Relaxed structures: HfCl2Br2

In HfCl2Br2, a fraction x of the Br atoms was replaced by I. Every composition used one cell of 10 atoms with 4 of these sites, and the atoms and the lattice relaxed.

HfCl2Br2 (P2/c), relaxed in HSE06+D3 (VASP):
{"group": "P2/c", "cell": {"a": 6.487, "b": 8.136, "c": 6.224, "beta": 103.73}, "sites": [["Br", "4g", 0.2571, 0.3436, 0.4618], ["Cl", "4g", 0.214, 0.0956, 0.9776], ["Hf", "2e", 0, 0.1484, 0.25]]}

HfCl2Br2 (P2/c), relaxed in r2SCAN+rVV10 (our DFT code):
{"group": "P2/c", "cell": {"a": 6.293, "b": 7.888, "c": 6.17, "beta": 103.99}, "sites": [["Br", "4g", 0.2626, 0.3549, 0.4722], ["Cl", "4g", 0.2235, 0.0996, 0.9773], ["Hf", "2e", 0, 0.1532, 0.25]]}

HfCl2Br2 (P2/c), relaxed in LDA (SIESTA):
{"group": "P2/c", "cell": {"a": 6.012, "b": 7.672, "c": 5.962, "beta": 102.76}, "sites": [["Br", "4g", 0.2663, 0.3602, 0.4782], ["Cl", "4g", 0.2326, 0.101, 0.9699], ["Hf", "2e", 0, 0.1556, 0.25]]}

Hf2Cl4IBr3 (P1), relaxed in rVV10 (our DFT code):
10
Lattice="6.2258 0.0478 0.1413 0.0598 8.2128 0.0578 -1.2629 0.0326 6.0619" pbc="T T T"
Br 4.503 2.887 0.321
Cl 4.818 7.439 0.377
Hf 5.885 1.284 1.635
I 1.118 3.028 2.898
Cl 0.88 7.43 2.896
Cl 4.123 0.819 3.345
Br 3.994 5.39 3.432
Hf -0.888 6.978 4.604
Cl 0.175 0.811 5.864
Br 0.507 5.401 5.933

Hf2Cl4IBr3 (P1), relaxed in r2SCAN+D3(BJ) (our DFT code):
10
Lattice="6.3272 0.0466 0.1153 0.0589 8.2532 0.0468 -1.3085 0.0253 6.0502" pbc="T T T"
Br 4.589 2.834 0.326
Cl 4.946 7.488 0.331
Hf 5.975 1.254 1.608
I 1.108 2.99 2.857
Cl 0.832 7.477 2.888
Cl 4.226 0.805 3.304
Br 4.056 5.465 3.425
Hf -0.922 7.039 4.584
Cl 0.104 0.795 5.863
Br 0.474 5.476 5.875

HfCl2IBr (Pc), relaxed in rVV10 (our DFT code):
{"group": "Pc", "cell": {"a": 6.234, "b": 8.49, "c": 6.197, "beta": 99.57}, "sites": [["Br", "2a", 0.7377, 0.3396, 0.0384], ["Cl", "2a", 0.222, 0.0919, 0.9586], ["Cl", "2a", 0.7687, 0.0916, 0.5349], ["Hf", "2a", 0.9951, 0.1469, 0.2464], ["I", "2a", 0.2766, 0.3548, 0.4717]]}

HfCl2IBr (Pc), relaxed in r2SCAN+D3(BJ) (our DFT code):
{"group": "Pc", "cell": {"a": 6.352, "b": 8.55, "c": 6.197, "beta": 100.61}, "sites": [["Br", "2a", 0.7399, 0.331, 0.042], ["Cl", "2a", 0.2143, 0.0901, 0.9627], ["Cl", "2a", 0.7771, 0.0901, 0.5313], ["Hf", "2a", 0.9954, 0.1428, 0.2466], ["I", "2a", 0.2734, 0.3482, 0.4675]]}

HfCl2IBr (Pc), relaxed in r2SCAN+rVV10 (our DFT code):
{"group": "Pc", "cell": {"a": 6.291, "b": 8.488, "c": 6.171, "beta": 100.22}, "sites": [["Br", "2a", 0.7391, 0.3335, 0.0412], ["Cl", "2a", 0.2166, 0.0907, 0.9607], ["Cl", "2a", 0.7747, 0.0906, 0.5332], ["Hf", "2a", 0.9953, 0.1435, 0.2465], ["I", "2a", 0.2743, 0.3503, 0.4684]]}

HfCl2IBr (Pc), relaxed in LDA (SIESTA):
{"group": "Pc", "cell": {"a": 5.957, "b": 8.276, "c": 5.963, "beta": 97.53}, "sites": [["Br", "2a", 0.7351, 0.3373, 0.0402], ["Cl", "2a", 0.228, 0.0911, 0.9479], ["Cl", "2a", 0.7643, 0.0918, 0.5479], ["Hf", "2a", 0.995, 0.1449, 0.2468], ["I", "2a", 0.2776, 0.355, 0.4672]]}

Hf2Cl4I3Br (P1), relaxed in rVV10 (our DFT code):
10
Lattice="6.283 0.0645 0.2528 0.0798 8.6502 0.0379 -1.1699 0.0137 6.0841" pbc="T T T"
I 4.499 3.063 0.366
Cl 4.917 7.909 0.493
Hf 5.994 1.298 1.779
I 1.147 3.057 2.927
Cl 0.976 7.873 2.898
Cl 4.249 0.814 3.499
I 4.048 5.675 3.451
Hf -0.772 7.396 4.62
Cl 0.302 0.775 5.903
Br 0.604 5.782 5.937

Hf2Cl4I3Br (P1), relaxed in r2SCAN+D3(BJ) (our DFT code):
10
Lattice="6.4177 0.0647 0.2112 0.0816 8.689 0.0269 -1.2348 0.0065 6.0751" pbc="T T T"
I 4.603 3.013 0.363
Cl 5.084 7.955 0.432
Hf 6.11 1.27 1.736
I 1.144 3.009 2.883
Cl 0.917 7.918 2.891
Cl 4.377 0.802 3.442
I 4.126 5.745 3.44
Hf -0.818 7.457 4.6
Cl 0.206 0.762 5.904
Br 0.572 5.87 5.877

HfCl2I2 (P2/c), relaxed in HSE06+D3 (VASP):
{"group": "P2/c", "cell": {"a": 6.678, "b": 8.984, "c": 6.235, "beta": 99.85}, "sites": [["Cl", "4g", 0.2062, 0.0841, 0.965], ["Hf", "2e", 0, 0.135, 0.25], ["I", "4g", 0.264, 0.3316, 0.4605]]}

HfCl2I2 (P2/c), relaxed in rVV10 (our DFT code):
{"group": "P2/c", "cell": {"a": 6.315, "b": 8.827, "c": 6.195, "beta": 97.82}, "sites": [["Cl", "4g", 0.2251, 0.0865, 0.9578], ["Hf", "2e", 0, 0.1416, 0.25], ["I", "4g", 0.2697, 0.345, 0.4708]]}

HfCl2I2 (P2/c), relaxed in r2SCAN+D3(BJ) (our DFT code):
{"group": "P2/c", "cell": {"a": 6.468, "b": 8.856, "c": 6.202, "beta": 99.01}, "sites": [["Cl", "4g", 0.215, 0.0857, 0.9613], ["Hf", "2e", 0, 0.1379, 0.25], ["I", "4g", 0.2683, 0.3383, 0.4651]]}

HfCl2I2 (P2/c), relaxed in r2SCAN+rVV10 (our DFT code):
{"group": "P2/c", "cell": {"a": 6.396, "b": 8.808, "c": 6.174, "beta": 98.55}, "sites": [["Cl", "4g", 0.2179, 0.0858, 0.9593], ["Hf", "2e", 0, 0.1384, 0.25], ["I", "4g", 0.2686, 0.3402, 0.4664]]}

HfCl2I2 (P2/c), relaxed in LDA (SIESTA):
{"group": "P2/c", "cell": {"a": 6.055, "b": 8.584, "c": 5.967, "beta": 96.61}, "sites": [["Cl", "4g", 0.2301, 0.0862, 0.9493], ["Hf", "2e", 0, 0.1394, 0.25], ["I", "4g", 0.2704, 0.3451, 0.4713]]}
